Relaxed structures from a DFT study of CO adsorbed on bare monoclinic ZrO2(-111)

They can include metastable forms and reference structures, such as a clean host or a free molecule. Learned potentials proposed many of the starting structures, and made any amorphous part.

A slab (CO73Zr36), relaxed in r2SCAN+rVV10 with the first 36 atoms held:
110
Lattice="11.9703 0 0 -4.9808 11.1149 0 0 0 26" pbc="T T F"
O 8.003 3.232 5
O 2.352 6.937 5
O -3.298 10.642 5
O 10.682 0.442 5.446
O 5.032 4.147 5.446
O -0.619 7.852 5.446
O 4.436 0.532 5.537
O -1.214 4.237 5.537
O 5.106 7.942 5.537
O 8.232 0.659 5.926
Zr 9.528 2.347 5.899
O 2.582 4.364 5.926
Zr 3.877 6.052 5.899
O -3.069 8.069 5.926
Zr -1.773 9.757 5.899
O 1.8 2.027 6.142
O 8.12 5.732 6.142
O 2.47 9.437 6.142
Zr 3.832 2.599 6.155
Zr -1.819 6.304 6.155
Zr 4.501 10.009 6.155
Zr 6.307 0.128 6.431
Zr 0.589 0.353 6.428
Zr 0.657 3.833 6.431
Zr 6.909 4.058 6.428
Zr 6.976 7.538 6.431
Zr 1.258 7.763 6.428
O 5.876 2.143 6.948
O 0.226 5.848 6.948
O 6.546 9.553 6.948
O -0.562 2.257 7.149
O 5.758 5.962 7.149
O 0.108 9.667 7.149
O 8.593 3.098 7.498
O 2.943 6.803 7.498
O -2.708 10.508 7.498
O 3.777 2.958 8.137
O -1.877 6.664 8.139
O 4.445 10.365 8.139
O 6.694 0.216 8.51
O 1.042 3.92 8.511
O 7.366 7.625 8.512
O 0.24 0.301 8.739
O 6.562 4.009 8.739
O 0.911 7.715 8.737
Zr 5.542 2.068 9.049
Zr 6.214 9.476 9.049
Zr -0.116 5.778 9.057
O 4.249 0.474 9.196
O -1.402 4.175 9.2
O 4.92 7.883 9.2
Zr -0.278 2.292 9.287
Zr 6.044 5.998 9.289
Zr 0.391 9.701 9.289
Zr 8.618 3.609 9.518
Zr 2.968 7.314 9.516
Zr -2.683 11.02 9.516
O 9.739 1.72 9.605
O 4.092 5.427 9.606
O -1.559 9.135 9.61
Zr 8.45 0.126 9.756
Zr 2.799 3.832 9.752
Zr -2.84 7.53 9.771
O 1.778 1.894 10.065
O 8.097 5.598 10.078
O 2.447 9.303 10.072
O 7.295 1.977 10.297
O 1.65 5.684 10.292
O -4.003 9.385 10.3
O 4.563 2.938 10.671
O -1.089 6.638 10.673
O 5.232 10.349 10.671
O -0.254 2.802 11.309
O 6.067 6.513 11.311
O 0.42 10.231 11.306
O 8.9 3.639 11.655
O 3.256 7.35 11.656
O -2.403 11.063 11.653
O 8.113 0.053 11.86
O 2.462 3.757 11.854
O -3.178 7.464 11.882
Zr 1.432 1.845 12.374
Zr 7.683 2.067 12.376
Zr 7.75 5.547 12.378
Zr 2.033 5.771 12.366
Zr 2.1 9.254 12.371
Zr -3.624 9.486 12.376
O 0.892 7.579 12.624
O 0.215 0.172 12.66
Zr 4.508 3.304 12.651
O 6.537 3.875 12.656
Zr -1.147 6.999 12.7
Zr 5.174 10.711 12.653
O 5.762 1.54 12.903
Zr -1.19 3.547 12.908
O 0.111 5.24 12.892
Zr 5.131 7.26 12.909
O 6.424 8.951 12.895
Zr -0.523 10.972 12.902
O 9.552 1.664 13.275
O 3.9 5.369 13.271
O -1.766 9.116 13.287
O 3.308 1.757 13.361
O -2.35 5.433 13.367
O 3.971 9.164 13.364
O 0.337 2.664 13.807
O 6.654 6.37 13.808
O 0.986 10.053 13.808
C -0.561 7.423 15.153
O -0.251 7.751 16.18

A slab (CO73Zr36), relaxed in r2SCAN+rVV10 with the first 36 atoms held:
110
Lattice="11.9703 0 0 -4.9808 11.1149 0 0 0 26" pbc="T T F"
O 8.003 3.232 5
O 2.352 6.937 5
O -3.298 10.642 5
O 10.682 0.442 5.446
O 5.032 4.147 5.446
O -0.619 7.852 5.446
O 4.436 0.532 5.537
O -1.214 4.237 5.537
O 5.106 7.942 5.537
O 8.232 0.659 5.926
Zr 9.528 2.347 5.899
O 2.582 4.364 5.926
Zr 3.877 6.052 5.899
O -3.069 8.069 5.926
Zr -1.773 9.757 5.899
O 1.8 2.027 6.142
O 8.12 5.732 6.142
O 2.47 9.437 6.142
Zr 3.832 2.599 6.155
Zr -1.819 6.304 6.155
Zr 4.501 10.009 6.155
Zr 6.307 0.128 6.431
Zr 0.589 0.353 6.428
Zr 0.657 3.833 6.431
Zr 6.909 4.058 6.428
Zr 6.976 7.538 6.431
Zr 1.258 7.763 6.428
O 5.876 2.143 6.948
O 0.226 5.848 6.948
O 6.546 9.553 6.948
O -0.562 2.257 7.149
O 5.758 5.962 7.149
O 0.108 9.667 7.149
O 8.593 3.098 7.498
O 2.943 6.803 7.498
O -2.708 10.508 7.498
O 3.776 2.955 8.139
O -1.873 6.664 8.137
O 4.443 10.369 8.139
O 6.697 0.215 8.512
O 1.044 3.921 8.51
O 7.361 7.625 8.511
O 0.242 0.305 8.738
O 6.56 4.006 8.739
O 0.912 7.714 8.738
Zr 5.544 2.066 9.049
Zr -0.109 5.773 9.049
Zr 6.204 9.483 9.057
O 4.251 0.473 9.2
O -1.402 4.18 9.195
O 4.918 7.88 9.199
Zr -0.279 2.291 9.288
Zr 6.042 5.997 9.287
Zr 0.394 9.703 9.289
Zr 8.617 3.61 9.516
Zr 2.967 7.314 9.518
Zr -2.683 11.02 9.516
O 9.742 1.725 9.611
O 4.089 5.426 9.605
O -1.558 9.132 9.607
Zr 8.461 0.12 9.771
Zr 2.799 3.831 9.756
Zr -2.852 7.537 9.752
O 1.777 1.893 10.072
O 8.097 5.599 10.065
O 2.447 9.303 10.078
O 7.298 1.975 10.3
O 1.645 5.682 10.297
O -4 9.389 10.292
O 4.562 2.939 10.671
O -1.087 6.643 10.671
O 5.23 10.343 10.674
O -0.25 2.822 11.306
O 6.066 6.508 11.309
O 0.417 10.22 11.311
O 8.898 3.654 11.653
O 3.25 7.344 11.655
O -2.394 11.055 11.656
O 8.123 0.055 11.882
O 2.462 3.759 11.86
O -3.188 7.463 11.854
Zr 1.43 1.845 12.371
Zr 7.676 2.077 12.375
Zr 7.752 5.551 12.374
Zr 2.032 5.772 12.376
Zr 2.099 9.252 12.377
Zr -3.618 9.476 12.366
O 0.221 0.169 12.622
Zr 4.504 3.301 12.653
O 6.535 3.878 12.658
Zr -1.143 7.009 12.651
O 0.887 7.58 12.655
Zr 5.173 10.704 12.7
O 5.754 1.542 12.895
Zr -1.193 3.562 12.902
O 0.112 5.246 12.904
Zr 5.131 7.253 12.908
O 6.431 8.945 12.893
Zr -0.519 10.965 12.909
O 9.534 1.708 13.287
O 3.901 5.37 13.275
O -1.751 9.074 13.271
O 3.301 1.754 13.364
O -2.343 5.462 13.36
O 3.97 9.139 13.367
O 0.315 2.643 13.808
O 6.656 6.369 13.807
O 1.003 10.075 13.808
C 10.722 0.034 15.154
O 11.012 0.384 16.18

A slab (CO73Zr36), relaxed in r2SCAN+rVV10 with the first 36 atoms held:
110
Lattice="11.9703 0 0 -4.9808 11.1149 0 0 0 26" pbc="T T F"
O 8.003 3.232 5
O 2.352 6.937 5
O -3.298 10.642 5
O 10.682 0.442 5.446
O 5.032 4.147 5.446
O -0.619 7.852 5.446
O 4.436 0.532 5.537
O -1.214 4.237 5.537
O 5.106 7.942 5.537
O 8.232 0.659 5.926
Zr 9.528 2.347 5.899
O 2.582 4.364 5.926
Zr 3.877 6.052 5.899
O -3.069 8.069 5.926
Zr -1.773 9.757 5.899
O 1.8 2.027 6.142
O 8.12 5.732 6.142
O 2.47 9.437 6.142
Zr 3.832 2.599 6.155
Zr -1.819 6.304 6.155
Zr 4.501 10.009 6.155
Zr 6.307 0.128 6.431
Zr 0.589 0.353 6.428
Zr 0.657 3.833 6.431
Zr 6.909 4.058 6.428
Zr 6.976 7.538 6.431
Zr 1.258 7.763 6.428
O 5.876 2.143 6.948
O 0.226 5.848 6.948
O 6.546 9.553 6.948
O -0.562 2.257 7.149
O 5.758 5.962 7.149
O 0.108 9.667 7.149
O 8.593 3.098 7.498
O 2.943 6.803 7.498
O -2.708 10.508 7.498
O 3.775 2.958 8.14
O -1.875 6.66 8.139
O 4.446 10.367 8.138
O 6.692 0.216 8.51
O 1.045 3.92 8.511
O 7.363 7.625 8.51
O 0.241 0.303 8.739
O 6.56 4.008 8.738
O 0.91 7.712 8.738
Zr -0.108 5.772 9.049
Zr 6.212 9.478 9.049
Zr 5.537 2.071 9.054
O 4.249 0.472 9.202
O -1.399 4.178 9.201
O 4.919 7.883 9.197
Zr -0.276 2.292 9.289
Zr 6.041 5.996 9.289
Zr 0.391 9.701 9.288
Zr 8.618 3.609 9.517
Zr 2.967 7.315 9.516
Zr -2.684 11.018 9.519
O 9.741 1.721 9.605
O 4.091 5.428 9.61
O -1.562 9.131 9.604
Zr 8.449 0.126 9.754
Zr 2.804 3.828 9.766
Zr -2.852 7.536 9.757
O 1.779 1.892 10.073
O 8.098 5.597 10.071
O 2.447 9.304 10.066
O 7.299 1.978 10.292
O 1.647 5.682 10.297
O -4.005 9.387 10.298
O 4.561 2.937 10.678
O -1.087 6.646 10.67
O 5.233 10.349 10.67
O -0.253 2.803 11.31
O 6.07 6.522 11.307
O 0.415 10.211 11.31
O 8.909 3.643 11.656
O 3.248 7.357 11.653
O -2.401 11.05 11.656
O 8.113 0.052 11.855
O 2.467 3.758 11.871
O -3.188 7.462 11.86
Zr 1.432 1.841 12.378
Zr 7.684 2.066 12.368
Zr 7.751 5.547 12.372
Zr 2.03 5.778 12.374
Zr 2.101 9.255 12.376
Zr -3.618 9.476 12.378
O 6.541 3.874 12.622
O 0.219 0.168 12.66
Zr 4.508 3.297 12.677
Zr -1.144 7.005 12.653
O 0.887 7.58 12.663
Zr 5.178 10.711 12.652
O 5.762 1.537 12.888
Zr -1.187 3.553 12.909
O 0.105 5.243 12.89
Zr 5.127 7.261 12.903
O 6.431 8.946 12.898
Zr -0.519 10.962 12.908
O 9.551 1.663 13.273
O 3.892 5.393 13.269
O -1.748 9.073 13.274
O 3.306 1.739 13.361
O -2.347 5.457 13.364
O 3.978 9.164 13.361
O 0.336 2.664 13.807
O 6.639 6.348 13.809
O 1.006 10.077 13.807
O 5.136 3.615 15.218
C 5.563 4.225 16.069
